Relaxed structures: Pm-3n Nb3Pt(100) on Fm-3m LiCl(100)

1 cell of Nb3Pt(100) on 2 of LiCl(100), with [001] along [001]; the film is strained by −1.5% and −1.5% in the plane and +1.4% along its normal. The learned potential PET-MAD placed the film on the substrate, for up to three pairs of terminations. DFT then relaxed up to 6 Å on each side of the interface, with the rest of the substrate held and the rest of the film rigid, and the same atoms of each slab alone.

The interface (16 Cl, 16 Li, 15 Nb and 5 Pt atoms), relaxed in r2SCAN+rVV10:
52
Lattice="3.5939 3.5939 0 -3.5939 3.5939 0 0 0 44.8" pbc="T T F"
Cl -3.591 3.591 6.663
Cl 0.003 3.591 6.663
Li -1.794 1.8 6.839
Li 1.8 1.8 6.839
Li -3.585 3.6 9.204
Li 0.009 3.6 9.204
Cl -1.797 5.388 9.269
Cl 1.797 5.388 9.269
Cl 0 0 11.788
Li -1.797 1.797 11.788
Li 1.797 1.797 11.788
Cl 0 3.594 11.788
Li 0 0 14.329
Cl -1.797 1.797 14.329
Cl 1.797 1.797 14.329
Li 0 3.594 14.329
Cl 0 0 16.871
Li -1.797 1.797 16.871
Li 1.797 1.797 16.871
Cl 0 3.594 16.871
Li 0 0 19.412
Cl -1.797 1.797 19.412
Cl 1.797 1.797 19.412
Li 0 3.594 19.412
Li -1.802 1.803 21.841
Cl -0.007 0.006 21.961
Li 1.789 1.805 22.02
Cl -0.007 3.602 21.971
Cl -1.808 1.81 24.493
Cl 1.786 1.81 24.496
Li -0.008 3.603 24.495
Li -0.039 0.039 24.9
Nb -1.84 1.845 27.045
Pt -0.045 0.049 28.062
Nb 0.806 2.793 28.239
Nb -0.942 4.54 28.233
Nb -1.856 1.86 29.582
Nb 0.831 0.97 30.749
Nb 2.628 2.767 30.751
Pt -0.066 3.664 30.843
Nb -1.867 1.87 32.138
Pt -0.068 0.076 33.4
Nb 0.826 2.769 33.399
Nb -0.965 4.564 33.397
Nb 1.725 5.462 34.742
Pt -0.07 3.667 35.95
Nb 0.83 0.977 35.961
Nb 2.625 2.769 35.957
Nb -1.866 1.875 37.431
Pt -0.072 0.075 38.42
Nb 0.806 2.794 38.471
Nb -0.946 4.543 38.466

The strained slab of Pm-3n Nb3Pt(100) alone (15 Nb and 5 Pt atoms), relaxed in r2SCAN+rVV10:
20
Lattice="3.5939 3.5939 0 -3.5939 3.5939 0 0 0 25.6" pbc="T T F"
Nb -2.119 2.137 7.058
Pt -0.323 0.341 8.114
Nb 0.55 3.062 8.268
Nb -1.199 4.811 8.268
Nb -2.12 2.138 9.54
Nb 0.577 1.243 10.775
Nb 2.369 3.036 10.777
Pt -0.324 3.936 10.872
Nb -2.122 2.14 12.158
Pt -0.323 0.345 13.417
Nb 0.571 3.039 13.416
Nb -1.22 4.833 13.414
Nb -2.124 2.138 14.759
Nb 0.574 1.246 15.978
Nb 2.37 3.039 15.974
Pt -0.325 3.937 15.966
Nb -2.121 2.145 17.448
Pt -0.328 0.344 18.437
Nb 0.551 3.063 18.488
Nb -1.201 4.813 18.483

The interface (16 Cl, 16 Li, 15 Nb and 5 Pt atoms), relaxed in r2SCAN+rVV10:
52
Lattice="3.5939 3.5939 0 -3.5939 3.5939 0 0 0 46.08" pbc="T T F"
Cl -3.591 3.591 6.818
Cl 0.003 3.591 6.818
Li -1.794 1.8 6.994
Li 1.8 1.8 6.994
Li -3.585 3.6 9.359
Li 0.009 3.6 9.359
Cl -1.797 5.388 9.425
Cl 1.797 5.388 9.425
Cl 0 0 11.943
Li -1.797 1.797 11.943
Li 1.797 1.797 11.943
Cl 0 3.594 11.943
Li 0 0 14.485
Cl -1.797 1.797 14.485
Cl 1.797 1.797 14.485
Li 0 3.594 14.485
Cl 0 0 17.026
Li -1.797 1.797 17.026
Li 1.797 1.797 17.026
Cl 0 3.594 17.026
Li 0 0 19.567
Cl -1.797 1.797 19.567
Cl 1.797 1.797 19.567
Li 0 3.594 19.567
Li 1.792 5.389 21.942
Cl 0.004 0.006 22.076
Li 1.806 1.81 22.189
Cl -0.004 3.594 22.163
Cl 1.803 1.81 24.596
Li -0.053 3.547 24.56
Cl 1.752 5.359 25.544
Li 3.229 3.245 25.979
Nb -0.943 2.672 27.916
Nb 0.84 4.453 27.941
Pt 1.747 1.767 28.121
Nb 3.542 3.562 29.067
Pt 1.746 5.359 30.427
Nb 0.836 2.669 30.544
Nb -0.945 4.45 30.544
Nb 3.54 3.559 31.731
Pt 1.742 1.763 33.084
Nb -0.955 2.659 33.084
Nb 0.846 4.46 33.086
Nb 3.537 3.558 34.352
Pt 1.742 5.353 35.64
Nb 0.843 2.651 35.712
Nb -0.959 4.454 35.712
Nb 3.532 3.548 36.96
Nb -0.976 2.645 38.2
Nb 0.855 4.475 38.196
Pt 1.729 1.753 38.299
Nb 3.517 3.549 39.4

The strained slab of Pm-3n Nb3Pt(100) alone (15 Nb and 5 Pt atoms), relaxed in r2SCAN+rVV10:
20
Lattice="3.5939 3.5939 0 -3.5939 3.5939 0 0 0 25.6" pbc="T T F"
Nb -0.966 2.654 7.068
Nb 0.841 4.465 7.065
Pt 1.731 1.765 7.188
Nb 3.538 3.551 8.098
Nb 0.835 2.661 9.637
Nb -0.945 4.44 9.636
Pt 1.741 5.347 9.559
Nb 3.537 3.553 10.812
Pt 1.74 1.756 12.18
Nb -0.957 2.653 12.18
Nb 0.843 4.454 12.182
Nb 3.535 3.552 13.448
Pt 1.74 5.346 14.736
Nb 0.841 2.645 14.808
Nb -0.962 4.447 14.808
Nb 3.53 3.542 16.056
Nb -0.978 2.638 17.296
Nb 0.852 4.469 17.292
Pt 1.727 1.747 17.395
Nb 3.515 3.542 18.496
